Relaxed structures: P63/mmc Ti2AlC(0001) on Im-3m Cr(111)

7 cells of Ti2AlC(0001) on 4 of Cr(111), with [1-540] along [10-1]; the film is strained by +3.4% and +3.4% in the plane and −1.6% along its normal. The learned potential PET-MAD placed the film on the substrate, for up to three pairs of terminations. DFT then relaxed up to 6 Å on each side of the interface, with the rest of the substrate held and the rest of the film rigid, and the same atoms of each slab alone.

The interface (14 Al, 14 C, 56 Cr and 28 Ti atoms), relaxed in r2SCAN+rVV10:
112
Lattice="8.346 0 0 -4.173 7.2279 0 0 0 38.4" pbc="T T F"
Cr 2.087 1.205 7.466
Cr 6.26 1.205 7.466
Cr 0 4.819 7.466
Cr 4.173 4.819 7.466
Cr 0 0 8.317
Cr 4.173 0 8.317
Cr -2.087 3.614 8.317
Cr 2.087 3.614 8.317
Cr 0 2.409 9.169
Cr 4.173 2.409 9.169
Cr -2.087 6.023 9.169
Cr 2.087 6.023 9.169
Cr 2.087 1.205 10.021
Cr 6.26 1.205 10.021
Cr 0 4.819 10.021
Cr 4.173 4.819 10.021
Cr 0 0 10.873
Cr 4.173 0 10.873
Cr -2.087 3.614 10.873
Cr 2.087 3.614 10.873
Cr 0 2.409 11.725
Cr 4.173 2.409 11.725
Cr -2.087 6.023 11.725
Cr 2.087 6.023 11.725
Cr 2.087 1.205 12.576
Cr 6.26 1.205 12.576
Cr 0 4.819 12.576
Cr 4.173 4.819 12.576
Cr -0.001 0.001 13.424
Cr 4.177 0.001 13.425
Cr -2.085 3.611 13.424
Cr 2.087 3.614 13.424
Cr 0.001 2.407 14.283
Cr 4.177 2.409 14.283
Cr -2.084 6.023 14.271
Cr 2.088 6.024 14.283
Cr 2.09 1.213 15.112
Cr 0.009 4.814 15.111
Cr 4.168 4.814 15.11
Cr 6.261 1.205 15.152
Cr 4.184 0.008 15.973
Cr 8.338 0.003 15.97
Cr 2.088 3.614 15.992
Cr 6.265 3.604 15.971
Cr -2.083 6.025 16.777
Cr 0.009 2.407 16.856
Cr 4.175 2.416 16.857
Cr 2.086 6.02 16.856
Cr 2.079 1.189 17.588
Cr -0.001 4.836 17.586
Cr 4.194 4.817 17.584
Cr 6.264 1.204 17.77
Cr -2.061 3.702 18.462
Cr -4.107 7.165 18.465
Cr -0.08 7.206 18.471
Cr 2.089 3.614 18.634
Al -2.086 6.027 19.642
Al -0.375 2.178 19.659
Al 4.579 2.2 19.665
Al 2.079 6.457 19.66
Al 2.102 1.34 20.067
Al 0.102 4.751 20.064
Al 4.066 4.75 20.061
Ti 6.251 1.191 22.044
Ti 3.327 0.111 22.064
Ti -1.566 4.261 22.058
Ti 4.473 6.418 22.07
Ti 0.862 2.287 22.172
Ti 3.824 3.201 22.167
Ti 1.559 5.308 22.171
C 1.506 0.513 23.22
C 4.477 1.504 23.22
C -0.934 2.573 23.222
C 5.041 4.646 23.219
C -0.305 5.642 23.219
C 2.699 6.726 23.221
C 2.081 3.599 23.27
Ti -0.305 0.853 24.333
Ti 5.654 2.911 24.332
Ti -2.091 6.008 24.316
Ti 0.896 7.04 24.334
Ti 2.682 1.851 24.358
Ti 0.262 3.957 24.356
Ti 3.296 4.995 24.36
Al 3.272 0.155 26.6
Al 6.252 1.188 26.6
Al 0.887 2.22 26.6
Al 3.868 3.253 26.6
Al -1.498 4.285 26.6
Al 1.483 5.318 26.6
Al 4.464 6.351 26.6
Ti -0.306 0.843 28.816
Ti 2.675 1.875 28.816
Ti 5.655 2.908 28.816
Ti 0.29 3.941 28.816
Ti 3.271 4.973 28.816
Ti -2.095 6.006 28.816
Ti 0.886 7.038 28.816
C 1.482 0.499 29.959
C 4.463 1.532 29.959
C -0.902 2.565 29.959
C 2.079 3.597 29.959
C 5.059 4.63 29.959
C -0.306 5.662 29.959
C 2.675 6.695 29.959
Ti 3.27 0.156 31.018
Ti 6.25 1.188 31.018
Ti 0.885 2.221 31.018
Ti 3.866 3.253 31.018
Ti -1.499 4.286 31.018
Ti 1.481 5.319 31.018
Ti 4.462 6.351 31.018

The strained slab of P63/mmc Ti2AlC(0001) alone (14 Al, 14 C and 28 Ti atoms), relaxed in r2SCAN+rVV10:
56
Lattice="8.346 0 0 -4.173 7.2279 0 0 0 25.6" pbc="T T F"
Al -0.296 0.865 7.237
Al 2.684 1.897 7.237
Al 5.665 2.93 7.237
Al 0.3 3.962 7.237
Al 3.28 4.995 7.237
Al -2.085 6.028 7.237
Al 0.896 7.06 7.237
Ti 3.286 0.167 9.414
Ti 6.267 1.2 9.414
Ti 0.901 2.232 9.414
Ti 3.882 3.265 9.414
Ti -1.483 4.297 9.414
Ti 1.497 5.33 9.414
Ti 4.478 6.362 9.414
C 1.493 0.514 10.557
C 4.473 1.546 10.557
C -0.892 2.579 10.557
C 2.089 3.612 10.557
C 5.07 4.644 10.557
C -0.296 5.677 10.557
C 2.685 6.709 10.557
Ti -0.298 0.86 11.665
Ti 2.683 1.892 11.665
Ti 5.663 2.925 11.665
Ti 0.298 3.957 11.665
Ti 3.279 4.99 11.665
Ti -2.086 6.022 11.665
Ti 0.894 7.055 11.665
Al 3.28 0.17 13.925
Al 6.261 1.202 13.925
Al 0.896 2.235 13.925
Al 3.876 3.268 13.925
Al -1.489 4.3 13.925
Al 1.492 5.333 13.925
Al 4.472 6.365 13.925
Ti -0.298 0.858 16.14
Ti 2.683 1.89 16.14
Ti 5.664 2.923 16.14
Ti 0.299 3.955 16.14
Ti 3.279 4.988 16.14
Ti -2.086 6.02 16.14
Ti 0.895 7.053 16.14
C 1.491 0.514 17.284
C 4.472 1.547 17.284
C -0.894 2.579 17.284
C 2.087 3.612 17.284
C 5.068 4.644 17.284
C -0.297 5.677 17.284
C 2.683 6.71 17.284
Ti 3.278 0.17 18.343
Ti 6.259 1.203 18.343
Ti 0.894 2.236 18.343
Ti 3.874 3.268 18.343
Ti -1.491 4.301 18.343
Ti 1.49 5.333 18.343
Ti 4.471 6.366 18.343

The interface (14 Al, 14 C, 56 Cr and 28 Ti atoms), relaxed in r2SCAN+rVV10:
112
Lattice="8.346 0 0 -4.173 7.2279 0 0 0 38.4" pbc="T T F"
Cr 2.087 1.205 7.167
Cr 6.26 1.205 7.167
Cr 0 4.819 7.167
Cr 4.173 4.819 7.167
Cr 0 0 8.018
Cr 4.173 0 8.018
Cr -2.087 3.614 8.018
Cr 2.087 3.614 8.018
Cr 0 2.409 8.87
Cr 4.173 2.409 8.87
Cr -2.087 6.023 8.87
Cr 2.087 6.023 8.87
Cr 2.087 1.205 9.722
Cr 6.26 1.205 9.722
Cr 0 4.819 9.722
Cr 4.173 4.819 9.722
Cr 0 0 10.574
Cr 4.173 0 10.574
Cr -2.087 3.614 10.574
Cr 2.087 3.614 10.574
Cr 0 2.409 11.426
Cr 4.173 2.409 11.426
Cr -2.087 6.023 11.426
Cr 2.087 6.023 11.426
Cr 2.087 1.205 12.278
Cr 6.26 1.205 12.278
Cr 0 4.819 12.278
Cr 4.173 4.819 12.278
Cr 4.176 0.001 13.122
Cr -2.083 3.611 13.123
Cr 2.089 3.612 13.128
Cr -4.172 7.226 13.123
Cr 0.006 2.405 13.987
Cr 4.177 2.412 13.987
Cr -2.083 6.021 13.975
Cr 2.087 6.02 13.986
Cr 2.087 1.209 14.832
Cr 6.263 1.202 14.849
Cr 0.011 4.817 14.834
Cr 4.173 4.811 14.834
Cr 4.175 0.016 15.652
Cr -2.063 3.606 15.654
Cr 2.09 3.612 15.694
Cr 4.164 7.213 15.654
Cr -2.079 6.021 16.493
Cr 0.015 2.384 16.562
Cr 4.192 2.427 16.56
Cr 2.069 6.021 16.566
Cr 2.009 1.18 17.444
Cr 4.24 4.75 17.443
Cr 0.027 4.903 17.448
Cr 6.265 1.2 17.524
Cr 4.004 0.136 18.043
Cr -1.882 3.696 18.046
Cr 4.154 7.007 18.042
Cr 2.088 3.606 18.146
Ti -2.088 6.014 19.945
Ti -0.319 0.937 20.145
Ti 2.703 1.802 20.092
Ti 5.595 2.857 20.148
Ti 0.212 3.97 20.095
Ti 3.336 5.046 20.087
Ti 0.967 7.016 20.153
C 2.079 3.603 21.143
C 1.492 0.499 21.216
C 5.063 4.644 21.213
C -0.313 5.665 21.217
C 2.71 6.713 21.25
C 4.457 1.504 21.255
C -0.928 2.592 21.254
Ti 3.257 0.132 22.343
Ti 0.901 2.241 22.333
Ti 3.847 3.266 22.332
Ti -1.516 4.318 22.341
Ti 1.496 5.304 22.334
Ti 4.496 6.36 22.34
Ti 6.255 1.192 22.382
Al -0.302 0.86 24.591
Al 2.679 1.892 24.591
Al 5.66 2.925 24.591
Al 0.295 3.958 24.591
Al 3.275 4.99 24.591
Al -2.09 6.023 24.591
Al 0.891 7.055 24.591
Ti 3.275 0.17 26.805
Ti 6.255 1.202 26.805
Ti 0.89 2.235 26.805
Ti 3.871 3.268 26.805
Ti -1.495 4.3 26.805
Ti 1.486 5.333 26.805
Ti 4.467 6.365 26.805
C 1.486 0.514 27.93
C 4.467 1.547 27.93
C -0.898 2.579 27.93
C 2.082 3.612 27.93
C 5.063 4.645 27.93
C -0.302 5.677 27.93
C 2.679 6.71 27.93
Ti -0.302 0.858 29.065
Ti 2.678 1.891 29.065
Ti 5.659 2.923 29.065
Ti 0.294 3.956 29.065
Ti 3.274 4.989 29.065
Ti -2.091 6.021 29.065
Ti 0.89 7.054 29.065
Al 3.282 0.171 31.257
Al 6.263 1.203 31.257
Al 0.898 2.236 31.257
Al 3.878 3.268 31.257
Al -1.487 4.301 31.257
Al 1.494 5.333 31.257
Al 4.475 6.366 31.257

The strained slab of P63/mmc Ti2AlC(0001) alone (14 Al, 14 C and 28 Ti atoms), relaxed in r2SCAN+rVV10:
56
Lattice="8.346 0 0 -4.173 7.2279 0 0 0 25.6" pbc="T T F"
Ti -0.305 0.852 7.223
Ti 2.675 1.885 7.223
Ti 5.656 2.917 7.223
Ti 0.291 3.95 7.223
Ti 3.271 4.982 7.223
Ti -2.094 6.015 7.223
Ti 0.887 7.048 7.223
C 1.482 0.509 8.283
C 4.463 1.542 8.283
C -0.903 2.574 8.283
C 2.078 3.607 8.283
C 5.059 4.639 8.283
C -0.307 5.672 8.283
C 2.674 6.704 8.283
Ti 3.27 0.166 9.443
Ti 6.251 1.198 9.443
Ti 0.886 2.231 9.443
Ti 3.866 3.263 9.443
Ti -1.499 4.296 9.443
Ti 1.482 5.329 9.443
Ti 4.463 6.361 9.443
Al -0.302 0.864 11.677
Al 2.678 1.897 11.677
Al 5.659 2.929 11.677
Al 0.294 3.962 11.677
Al 3.275 4.994 11.677
Al -2.091 6.027 11.677
Al 0.89 7.059 11.677
Ti 3.274 0.174 13.89
Ti 6.255 1.207 13.89
Ti 0.889 2.239 13.89
Ti 3.87 3.272 13.89
Ti -1.495 4.304 13.89
Ti 1.485 5.337 13.89
Ti 4.466 6.37 13.89
C 1.486 0.519 15.015
C 4.466 1.551 15.015
C -0.899 2.584 15.015
C 2.082 3.616 15.015
C 5.062 4.649 15.015
C -0.303 5.681 15.015
C 2.678 6.714 15.015
Ti -0.303 0.863 16.15
Ti 2.678 1.895 16.15
Ti 5.658 2.928 16.15
Ti 0.293 3.96 16.15
Ti 3.274 4.993 16.15
Ti -2.092 6.025 16.15
Ti 0.889 7.058 16.15
Al 3.282 0.175 18.342
Al 6.262 1.208 18.342
Al 0.897 2.24 18.342
Al 3.878 3.273 18.342
Al -1.488 4.305 18.342
Al 1.493 5.338 18.342
Al 4.474 6.37 18.342
